Relaxed point defects in Dy2Ru2BeSi3 (Amm2)

Each is one defect in a periodic cell, named by the atoms that it adds and removes. Nearby atoms may have rearranged, and its site needn't be the most stable one. Unless it was free, the lattice is the bulk crystal's, which may come from another functional.

One Dy vacancy (Be9Dy17Ru18Si27), relaxed in r2SCAN:
71
Lattice="0 -6.1988 -8.1076 0 0 -16.2152 12.1701 0 0" pbc="T T T"
Si 2.028 -4.109 -21.391
Si 6.084 -4.14 -21.404
Si 10.143 -4.14 -21.404
Ru 4.061 -4.139 -20.228
Ru 8.113 -4.143 -20.225
Ru 12.166 -4.139 -20.228
Dy 2.028 -4.129 -17.883
Dy 6.079 -4.136 -17.885
Dy 10.147 -4.136 -17.885
Be 0.004 -2.157 -16.708
Be 4.053 -2.157 -16.708
Be 8.113 -2.073 -16.718
Si 6.078 -2.055 -15.722
Si 10.149 -2.055 -15.722
Si 2.028 -2.034 -15.717
Dy 0.023 -4.138 -14.465
Dy 4.033 -4.138 -14.465
Dy 8.113 -4.133 -14.461
Dy 0.031 0 -14.471
Dy 4.026 0 -14.471
Dy 8.113 0 -14.502
Si 2.028 -2.089 -13.284
Si 6.084 -2.059 -13.297
Si 10.143 -2.059 -13.297
Ru 2.028 -4.153 -12.102
Ru 6.081 -4.119 -12.125
Ru 10.145 -4.119 -12.125
Ru 4.061 -2.059 -12.121
Ru 8.113 -2.056 -12.118
Ru 12.166 -2.059 -12.121
Ru 2.028 0 -12.131
Ru 6.092 0 -12.126
Ru 10.135 0 -12.126
Si 4.059 -4.109 -10.908
Si 8.113 -4.122 -10.928
Si 12.168 -4.109 -10.908
Si 0 0 -10.922
Si 4.056 0 -10.922
Si 8.113 0 -10.9
Dy 2.028 -2.07 -9.776
Dy 6.079 -2.062 -9.777
Dy 10.147 -2.062 -9.777
Be 8.113 -4.125 -8.611
Be 0.004 -4.042 -8.6
Be 4.053 -4.042 -8.6
Be 4.061 0 -8.599
Be 8.113 0 -8.578
Be 12.166 0 -8.599
Si 2.028 -4.165 -7.61
Si 6.078 -4.144 -7.615
Si 10.149 -4.144 -7.615
Si 2.028 0 -7.604
Si 6.08 0 -7.579
Si 10.146 0 -7.579
Dy 0.023 -2.06 -6.357
Dy 4.033 -2.06 -6.357
Dy 8.113 -2.065 -6.353
Si 2.028 0 -5.169
Si 6.049 0 -5.14
Si 10.177 0 -5.14
Ru 6.081 -2.08 -4.017
Ru 10.145 -2.08 -4.017
Ru 2.028 -2.046 -3.995
Ru 8.113 0 -4.007
Ru 0.035 0 -3.945
Ru 4.022 0 -3.945
Si 4.059 -2.09 -2.8
Si 8.113 -2.077 -2.82
Si 12.168 -2.09 -2.8
Dy 6.115 0 -1.712
Dy 10.112 0 -1.712
